Relaxed point defects in Be2GeSiAs4 (I-4)

Each is one defect in a periodic cell, named by the atoms that it adds and removes. Nearby atoms may have rearranged, and its site needn't be the most stable one. Unless it was free, the lattice is the bulk crystal's, which may come from another functional.

Be in place of one As atom (As23Be13Ge6Si6, charge +3), loosely relaxed in r2SCAN:
48
Lattice="2.6838 -8.0514 -5.3719 2.6838 8.0514 -5.3719 8.0514 -2.6838 5.3719" pbc="T T T"
Be 5.409 -2.723 -8.078
Si 8.153 -0.095 -7.954
Be 5.181 2.955 -7.848
As 4.057 1.401 -6.803
As 4.002 -3.886 -6.723
As 6.708 -1.471 -6.741
Be 8.069 -2.736 -5.378
Be 2.716 2.71 -5.413
Be 8.04 2.697 -5.364
Ge 5.291 -5.396 -5.319
Ge 5.392 0.002 -5.335
Ge 10.693 0.003 -5.338
Ge 5.369 5.376 -5.325
Be 3.499 -6.603 -4.29
As 6.773 -4.01 -3.985
As 12.209 -4.022 -3.964
As 3.899 -1.362 -4.01
As 9.249 -1.392 -4.007
As 6.834 1.389 -3.985
As 3.922 3.973 -4.009
Be 8.063 -5.347 -2.706
Si 10.715 -2.692 -2.71
Si 5.368 -2.64 -2.687
Be 2.717 0.036 -2.71
Be 8.057 0.007 -2.704
Si 5.366 2.687 -2.674
Be 8.106 5.332 -2.638
As 6.691 -6.552 -1.367
As 9.419 -4.133 -1.374
As 1.379 -1.218 -1.39
As 6.695 -1.197 -1.378
As 9.447 1.222 -1.393
As 6.699 4.141 -1.364
As 9.5 -9.403 -1.312
As 4.08 -4.098 -1.348
As 4.028 1.229 -1.324
Be 10.479 5.053 -0.264
Be 10.752 -5.328 -0.046
Ge 8.073 -2.645 -0.023
Be 5.408 0.032 -0.041
Ge 8.063 2.653 -0.031
As 9.522 -6.645 1.306
As 6.619 -4.03 1.335
As 4.184 -1.268 1.348
As 9.55 -1.293 1.345
As 6.596 1.32 1.37
Si 8.11 0.054 2.637
Si 8.049 -5.341 2.694
